Relaxed structures from a DFT study of Mo(HN(CH3)2)(N(CH3)2)3(NH) adsorbed on Mo/N-terminated β-Mo2N(001)

They can include metastable forms and reference structures, such as a clean host or a free molecule. Learned potentials proposed many of the starting structures, and made any amorphous part.

A slab (C8H26Mo109N59), relaxed in rev-vdW-DF2 with the first 108 atoms held:
202
Lattice="12.7318 0 0 0 12.7318 0 0 0 30" pbc="T T F"
Mo 2.132 0 6
Mo 6.376 0 6
Mo 10.62 0 6
Mo 2.132 4.244 6
Mo 6.376 4.244 6
Mo 10.62 4.244 6
Mo 2.132 8.488 6
Mo 6.376 8.488 6
Mo 10.62 8.488 6
N 0.01 0 6.094
N 4.254 0 6.094
N 8.498 0 6.094
N 0.01 4.244 6.094
N 4.254 4.244 6.094
N 8.498 4.244 6.094
N 0.01 8.488 6.094
N 4.254 8.488 6.094
N 8.498 8.488 6.094
Mo 0.01 2.122 6.189
Mo 4.254 2.122 6.189
Mo 8.498 2.122 6.189
Mo 0.01 6.366 6.189
Mo 4.254 6.366 6.189
Mo 8.498 6.366 6.189
Mo 0.01 10.61 6.189
Mo 4.254 10.61 6.189
Mo 8.498 10.61 6.189
Mo 2.132 2.122 7.997
Mo 6.376 2.122 7.997
Mo 10.62 2.122 7.997
Mo 2.132 6.366 7.997
Mo 6.376 6.366 7.997
Mo 10.62 6.366 7.997
Mo 2.132 10.61 7.997
Mo 6.376 10.61 7.997
Mo 10.62 10.61 7.997
N 2.132 0 8.091
N 6.376 0 8.091
N 10.62 0 8.091
N 2.132 4.244 8.091
N 6.376 4.244 8.091
N 10.62 4.244 8.091
N 2.132 8.488 8.091
N 6.376 8.488 8.091
N 10.62 8.488 8.091
Mo 0.01 0 8.185
Mo 4.254 0 8.185
Mo 8.498 0 8.185
Mo 0.01 4.244 8.185
Mo 4.254 4.244 8.185
Mo 8.498 4.244 8.185
Mo 0.01 8.488 8.185
Mo 4.254 8.488 8.185
Mo 8.498 8.488 8.185
Mo 0.01 2.122 9.993
Mo 4.254 2.122 9.993
Mo 8.498 2.122 9.993
Mo 0.01 6.366 9.993
Mo 4.254 6.366 9.993
Mo 8.498 6.366 9.993
Mo 0.01 10.61 9.993
Mo 4.254 10.61 9.993
Mo 8.498 10.61 9.993
N 2.132 2.122 10.088
N 6.376 2.122 10.088
N 10.62 2.122 10.088
N 2.132 6.366 10.088
N 6.376 6.366 10.088
N 10.62 6.366 10.088
N 2.132 10.61 10.088
N 6.376 10.61 10.088
N 10.62 10.61 10.088
Mo 2.132 0 10.182
Mo 6.376 0 10.182
Mo 10.62 0 10.182
Mo 2.132 4.244 10.182
Mo 6.376 4.244 10.182
Mo 10.62 4.244 10.182
Mo 2.132 8.488 10.182
Mo 6.376 8.488 10.182
Mo 10.62 8.488 10.182
Mo 0.01 0 11.99
Mo 4.254 0 11.99
Mo 8.498 0 11.99
Mo 0.01 4.244 11.99
Mo 4.254 4.244 11.99
Mo 8.498 4.244 11.99
Mo 0.01 8.488 11.99
Mo 4.254 8.488 11.99
Mo 8.498 8.488 11.99
N 0.01 2.122 12.084
N 4.254 2.122 12.084
N 8.498 2.122 12.084
N 0.01 6.366 12.084
N 4.254 6.366 12.084
N 8.498 6.366 12.084
N 0.01 10.61 12.084
N 4.254 10.61 12.084
N 8.498 10.61 12.084
Mo 2.132 2.122 12.178
Mo 6.376 2.122 12.178
Mo 10.62 2.122 12.178
Mo 2.132 6.366 12.178
Mo 6.376 6.366 12.178
Mo 10.62 6.366 12.178
Mo 2.132 10.61 12.178
Mo 6.376 10.61 12.178
Mo 10.62 10.61 12.178
N 8.502 0.008 14.041
N 0.012 4.243 14.04
N 4.25 4.239 14.046
N 0.008 8.486 14.042
N 0.014 12.73 14.035
N 4.251 0.005 14.053
Mo 10.647 0.004 14.094
N 8.506 4.237 14.056
Mo 2.114 4.27 14.088
Mo 2.134 8.49 14.143
N 4.252 8.489 14.055
Mo 6.377 8.489 14.143
N 8.498 8.489 14.059
Mo 10.615 8.482 14.147
Mo 2.107 12.705 14.126
Mo 6.384 0.012 14.157
Mo 0.021 2.121 14.245
Mo 8.447 2.125 14.249
Mo 6.37 4.231 14.151
Mo 10.652 4.247 14.157
Mo 4.309 2.122 14.252
Mo 0.014 6.372 14.256
Mo 4.23 6.368 14.255
Mo 8.514 6.365 14.257
Mo 0.026 10.601 14.255
Mo 4.232 10.61 14.258
Mo 8.511 10.614 14.258
Mo 10.601 10.602 15.945
Mo 6.352 2.126 15.969
Mo 4.301 4.266 16.043
Mo 2.145 6.362 15.961
Mo 6.369 6.377 15.963
Mo 10.593 6.374 15.963
Mo 0.014 8.492 16.027
Mo 2.151 10.6 15.968
Mo 6.366 10.599 15.967
Mo 4.29 12.72 16.048
Mo 8.454 12.717 16.049
Mo 0.044 0.069 16.145
Mo 2.069 2.131 16.141
Mo 10.621 2.111 16.111
Mo 12.705 4.173 16.147
Mo 8.444 4.277 16.051
Mo 4.254 8.487 16.053
Mo 8.502 8.494 16.056
N 2.152 4.284 16.184
N 2.177 12.684 16.239
N 10.603 12.683 16.167
N 6.37 0 16.342
N 6.369 4.247 16.349
N 10.559 4.286 16.26
N 2.133 8.485 16.315
N 6.377 8.488 16.296
N 10.624 8.488 16.318
N 1.82 2.132 18.115
Mo 12.633 2.099 18.124
H 9.469 12.706 18.15
N 10.277 1.99 18.291
N 0.069 4.491 18.293
H 10.902 5.545 18.286
H 10.837 11.744 18.301
N 0.074 12.591 18.314
H 8.278 1.298 18.429
H 1.63 5.943 18.428
H 8.677 3.389 18.532
H 2.171 4.243 18.592
H 1.51 11.056 18.644
H 2.184 12.711 18.637
C 9.306 0.941 18.655
H 12.328 6.525 18.664
H 12.141 10.627 18.73
H 2.556 2.061 18.827
H 10.314 4.05 18.773
C 1.363 4.934 18.837
C 11.876 5.524 18.804
C 11.784 11.669 18.841
C 9.701 3.175 18.932
C 1.321 12.114 18.938
H 9.318 0.706 19.74
H 1.308 5.074 19.937
H 11.671 5.41 19.892
H 11.579 11.835 19.916
H 9.568 3.022 20.024
H 1.236 12.12 20.044
N 12.701 2.337 20.495
H 12.333 3.296 20.498
H 1.95 3.088 20.635
H 10.807 1.46 20.846
H 1.751 1.371 21.077
C 1.299 2.369 21.14
C 11.797 1.501 21.307
H 12.205 0.483 21.358
H 1.214 2.649 22.205
H 11.709 1.89 22.338

A slab (C8H26Mo109N59), relaxed in rev-vdW-DF2 with the first 108 atoms held:
202
Lattice="12.7318 0 0 0 12.7318 0 0 0 30" pbc="T T F"
Mo 2.132 0 6
Mo 6.376 0 6
Mo 10.62 0 6
Mo 2.132 4.244 6
Mo 6.376 4.244 6
Mo 10.62 4.244 6
Mo 2.132 8.488 6
Mo 6.376 8.488 6
Mo 10.62 8.488 6
N 0.01 0 6.094
N 4.254 0 6.094
N 8.498 0 6.094
N 0.01 4.244 6.094
N 4.254 4.244 6.094
N 8.498 4.244 6.094
N 0.01 8.488 6.094
N 4.254 8.488 6.094
N 8.498 8.488 6.094
Mo 0.01 2.122 6.189
Mo 4.254 2.122 6.189
Mo 8.498 2.122 6.189
Mo 0.01 6.366 6.189
Mo 4.254 6.366 6.189
Mo 8.498 6.366 6.189
Mo 0.01 10.61 6.189
Mo 4.254 10.61 6.189
Mo 8.498 10.61 6.189
Mo 2.132 2.122 7.997
Mo 6.376 2.122 7.997
Mo 10.62 2.122 7.997
Mo 2.132 6.366 7.997
Mo 6.376 6.366 7.997
Mo 10.62 6.366 7.997
Mo 2.132 10.61 7.997
Mo 6.376 10.61 7.997
Mo 10.62 10.61 7.997
N 2.132 0 8.091
N 6.376 0 8.091
N 10.62 0 8.091
N 2.132 4.244 8.091
N 6.376 4.244 8.091
N 10.62 4.244 8.091
N 2.132 8.488 8.091
N 6.376 8.488 8.091
N 10.62 8.488 8.091
Mo 0.01 0 8.185
Mo 4.254 0 8.185
Mo 8.498 0 8.185
Mo 0.01 4.244 8.185
Mo 4.254 4.244 8.185
Mo 8.498 4.244 8.185
Mo 0.01 8.488 8.185
Mo 4.254 8.488 8.185
Mo 8.498 8.488 8.185
Mo 0.01 2.122 9.993
Mo 4.254 2.122 9.993
Mo 8.498 2.122 9.993
Mo 0.01 6.366 9.993
Mo 4.254 6.366 9.993
Mo 8.498 6.366 9.993
Mo 0.01 10.61 9.993
Mo 4.254 10.61 9.993
Mo 8.498 10.61 9.993
N 2.132 2.122 10.088
N 6.376 2.122 10.088
N 10.62 2.122 10.088
N 2.132 6.366 10.088
N 6.376 6.366 10.088
N 10.62 6.366 10.088
N 2.132 10.61 10.088
N 6.376 10.61 10.088
N 10.62 10.61 10.088
Mo 2.132 0 10.182
Mo 6.376 0 10.182
Mo 10.62 0 10.182
Mo 2.132 4.244 10.182
Mo 6.376 4.244 10.182
Mo 10.62 4.244 10.182
Mo 2.132 8.488 10.182
Mo 6.376 8.488 10.182
Mo 10.62 8.488 10.182
Mo 0.01 0 11.99
Mo 4.254 0 11.99
Mo 8.498 0 11.99
Mo 0.01 4.244 11.99
Mo 4.254 4.244 11.99
Mo 8.498 4.244 11.99
Mo 0.01 8.488 11.99
Mo 4.254 8.488 11.99
Mo 8.498 8.488 11.99
N 0.01 2.122 12.084
N 4.254 2.122 12.084
N 8.498 2.122 12.084
N 0.01 6.366 12.084
N 4.254 6.366 12.084
N 8.498 6.366 12.084
N 0.01 10.61 12.084
N 4.254 10.61 12.084
N 8.498 10.61 12.084
Mo 2.132 2.122 12.178
Mo 6.376 2.122 12.178
Mo 10.62 2.122 12.178
Mo 2.132 6.366 12.178
Mo 6.376 6.366 12.178
Mo 10.62 6.366 12.178
Mo 2.132 10.61 12.178
Mo 6.376 10.61 12.178
Mo 10.62 10.61 12.178
N 4.237 0 14.044
Mo 6.37 0.001 14.025
Mo 10.609 0.023 13.951
N 0.016 4.231 14.05
N 8.501 4.244 14.047
N 8.504 8.498 14.028
N 12.725 12.721 14.024
N 8.516 0.001 14.084
Mo 2.136 4.238 14.148
N 4.258 4.244 14.063
Mo 10.623 4.248 14.139
N 0.01 8.493 14.051
N 4.257 8.484 14.067
Mo 10.618 8.473 14.08
Mo 6.375 4.24 14.16
Mo 2.125 8.493 14.161
Mo 6.402 8.498 14.151
Mo 4.258 10.599 14.248
Mo 2.102 12.727 14.171
Mo 0.053 2.102 14.261
Mo 4.253 2.131 14.253
Mo 8.465 2.112 14.263
Mo 4.26 6.366 14.251
Mo 8.529 6.372 14.264
Mo 12.715 6.36 14.256
Mo 0.064 10.623 14.273
Mo 8.477 10.637 14.288
Mo 6.362 2.127 15.938
Mo 6.317 10.605 15.933
Mo 4.237 -0.001 16.031
Mo 2.153 2.149 15.963
Mo 10.618 2.116 16.033
Mo 8.506 4.292 16.033
Mo 12.73 4.274 16.039
Mo 2.138 6.355 15.963
Mo 6.366 6.364 15.969
Mo 10.641 6.357 15.978
Mo 0.057 8.478 16.044
Mo 2.162 10.581 15.959
Mo 4.261 4.287 16.061
Mo 4.245 8.456 16.064
Mo 8.496 8.492 16.05
Mo 0.144 12.699 16.126
N 6.346 12.728 16.136
N 10.717 12.696 16.053
N 10.654 8.43 16.198
Mo 10.588 10.588 16.248
Mo 8.444 12.644 16.237
N 2.126 4.247 16.315
N 6.389 4.25 16.321
N 10.619 4.26 16.305
N 2.148 8.477 16.345
N 6.372 8.484 16.301
N 2.211 12.727 16.334
H 8.134 9.811 17.939
N 10.481 1.824 17.964
H 8.239 2.277 18.128
Mo 10.237 12.528 18.092
H 9.207 8.328 18.186
N 0.027 0.026 18.287
H 6.544 1.621 18.253
N 8.096 0.161 18.366
N 10.17 10.235 18.372
H 0.826 10.784 18.385
H 12.599 2.136 18.519
C 8.984 9.389 18.509
H 6.169 12.001 18.532
H 1.547 1.494 18.558
C 7.609 1.526 18.615
H 10.299 2.56 18.654
H 11.406 8.538 18.744
H 1.961 12.072 18.837
C 0.488 1.3 18.857
C 0.903 11.752 18.904
C 7.14 12.023 19.07
C 11.198 9.544 19.165
H 12.127 10.105 19.19
H 7.505 11.004 19.176
H 8.65 9.252 19.558
H 7.541 1.755 19.7
H 0.497 1.271 19.969
H 0.69 11.605 19.989
H 6.926 12.414 20.084
H 10.86 9.38 20.209
N 10.458 12.649 20.42
H 11.219 1.898 20.477
H 11.415 12.277 20.457
H 9.508 10.796 20.83
H 9.497 1.728 20.913
C 10.493 1.276 21.007
C 9.608 11.79 21.272
H 8.613 12.243 21.346
H 10.762 1.235 22.077
H 10.027 11.702 22.29

A slab (C8H26Mo109N59), relaxed in rev-vdW-DF2 with the first 108 atoms held:
202
Lattice="12.7318 0 0 0 12.7318 0 0 0 30" pbc="T T F"
Mo 2.132 0 6
Mo 6.376 0 6
Mo 10.62 0 6
Mo 2.132 4.244 6
Mo 6.376 4.244 6
Mo 10.62 4.244 6
Mo 2.132 8.488 6
Mo 6.376 8.488 6
Mo 10.62 8.488 6
N 0.01 0 6.094
N 4.254 0 6.094
N 8.498 0 6.094
N 0.01 4.244 6.094
N 4.254 4.244 6.094
N 8.498 4.244 6.094
N 0.01 8.488 6.094
N 4.254 8.488 6.094
N 8.498 8.488 6.094
Mo 0.01 2.122 6.189
Mo 4.254 2.122 6.189
Mo 8.498 2.122 6.189
Mo 0.01 6.366 6.189
Mo 4.254 6.366 6.189
Mo 8.498 6.366 6.189
Mo 0.01 10.61 6.189
Mo 4.254 10.61 6.189
Mo 8.498 10.61 6.189
Mo 2.132 2.122 7.997
Mo 6.376 2.122 7.997
Mo 10.62 2.122 7.997
Mo 2.132 6.366 7.997
Mo 6.376 6.366 7.997
Mo 10.62 6.366 7.997
Mo 2.132 10.61 7.997
Mo 6.376 10.61 7.997
Mo 10.62 10.61 7.997
N 2.132 0 8.091
N 6.376 0 8.091
N 10.62 0 8.091
N 2.132 4.244 8.091
N 6.376 4.244 8.091
N 10.62 4.244 8.091
N 2.132 8.488 8.091
N 6.376 8.488 8.091
N 10.62 8.488 8.091
Mo 0.01 0 8.185
Mo 4.254 0 8.185
Mo 8.498 0 8.185
Mo 0.01 4.244 8.185
Mo 4.254 4.244 8.185
Mo 8.498 4.244 8.185
Mo 0.01 8.488 8.185
Mo 4.254 8.488 8.185
Mo 8.498 8.488 8.185
Mo 0.01 2.122 9.993
Mo 4.254 2.122 9.993
Mo 8.498 2.122 9.993
Mo 0.01 6.366 9.993
Mo 4.254 6.366 9.993
Mo 8.498 6.366 9.993
Mo 0.01 10.61 9.993
Mo 4.254 10.61 9.993
Mo 8.498 10.61 9.993
N 2.132 2.122 10.088
N 6.376 2.122 10.088
N 10.62 2.122 10.088
N 2.132 6.366 10.088
N 6.376 6.366 10.088
N 10.62 6.366 10.088
N 2.132 10.61 10.088
N 6.376 10.61 10.088
N 10.62 10.61 10.088
Mo 2.132 0 10.182
Mo 6.376 0 10.182
Mo 10.62 0 10.182
Mo 2.132 4.244 10.182
Mo 6.376 4.244 10.182
Mo 10.62 4.244 10.182
Mo 2.132 8.488 10.182
Mo 6.376 8.488 10.182
Mo 10.62 8.488 10.182
Mo 0.01 0 11.99
Mo 4.254 0 11.99
Mo 8.498 0 11.99
Mo 0.01 4.244 11.99
Mo 4.254 4.244 11.99
Mo 8.498 4.244 11.99
Mo 0.01 8.488 11.99
Mo 4.254 8.488 11.99
Mo 8.498 8.488 11.99
N 0.01 2.122 12.084
N 4.254 2.122 12.084
N 8.498 2.122 12.084
N 0.01 6.366 12.084
N 4.254 6.366 12.084
N 8.498 6.366 12.084
N 0.01 10.61 12.084
N 4.254 10.61 12.084
N 8.498 10.61 12.084
Mo 2.132 2.122 12.178
Mo 6.376 2.122 12.178
Mo 10.62 2.122 12.178
Mo 2.132 6.366 12.178
Mo 6.376 6.366 12.178
Mo 10.62 6.366 12.178
Mo 2.132 10.61 12.178
Mo 6.376 10.61 12.178
Mo 10.62 10.61 12.178
Mo 2.141 8.493 13.933
N 4.257 4.244 14.04
N 0.009 4.25 14.045
Mo 6.383 8.485 14.019
N 8.516 8.493 14.047
N 0.01 12.73 14.046
N 4.253 12.713 14.034
Mo 2.132 0.03 14.075
N 8.493 -0.001 14.067
Mo 2.131 4.227 14.108
Mo 6.371 4.246 14.149
N 8.499 4.243 14.062
Mo 10.622 4.243 14.15
N 0.029 8.5 14.053
N 4.239 8.485 14.104
Mo 8.498 6.361 14.246
Mo 10.654 8.505 14.178
Mo 6.362 12.712 14.165
Mo 10.626 12.715 14.158
Mo 0.025 2.129 14.255
Mo 4.227 2.124 14.254
Mo 8.491 2.125 14.251
Mo 0.004 6.379 14.257
Mo 4.253 6.394 14.271
Mo 4.245 10.577 14.291
Mo 8.523 10.616 14.252
Mo 12.698 10.607 14.267
Mo 6.407 6.361 15.936
Mo 6.38 10.6 15.939
Mo 4.251 0.033 16.026
Mo 12.713 0.04 16.04
Mo 2.125 2.128 15.965
Mo 6.379 2.122 15.962
Mo 10.603 2.126 15.965
Mo 4.262 4.24 16.03
Mo 12.721 4.229 16.038
Mo 10.589 6.35 15.954
Mo 2.145 6.355 15.971
N 2.087 8.465 16.044
Mo 8.529 8.467 16.037
Mo 10.579 10.63 15.972
Mo 8.504 0.042 16.061
Mo 8.489 4.234 16.06
N 6.407 8.461 16.124
N 2.116 0.056 16.2
N 2.123 4.216 16.224
Mo 12.601 8.499 16.178
Mo 2.15 10.633 16.177
N 6.376 0.007 16.313
N 10.613 0.003 16.336
N 6.37 4.236 16.312
N 10.609 4.244 16.318
Mo 4.275 8.527 16.289
N 10.548 8.485 16.38
H 5.322 10.807 17.847
N 0.354 8.624 18.047
Mo 2.443 8.801 18.101
H 4.183 5.618 18.17
N 2.183 6.352 18.172
H 6.659 9.668 18.345
N 2.158 10.97 18.343
H 4.08 11.9 18.291
H 0.75 4.792 18.435
N 4.696 8.846 18.394
H 2.914 4.382 18.512
H 0.082 6.466 18.505
C 5.611 9.986 18.539
H 0.046 10.767 18.566
H 0.653 12.464 18.552
H 2.724 0.254 18.688
C 3.216 5.437 18.675
H 6.241 7.399 18.697
C 0.94 5.844 18.772
C 3.122 11.966 18.831
H 12.459 8.735 18.85
C 0.862 11.418 18.888
C 5.335 7.797 19.206
H 4.664 6.967 19.407
H 5.615 10.436 19.553
H 3.371 5.531 19.774
H 1.023 5.77 19.878
H 3.353 11.849 19.906
H 0.883 11.467 19.997
H 5.677 8.201 20.18
N 2.373 8.567 20.443
H 2.82 7.643 20.48
H 0.45 7.673 20.562
H 4.171 9.631 20.805
H 0.519 9.398 21.011
C 1.041 8.434 21.075
C 3.189 9.487 21.262
H 2.676 10.455 21.317
H 1.139 8.16 22.14
H 3.312 9.103 22.29
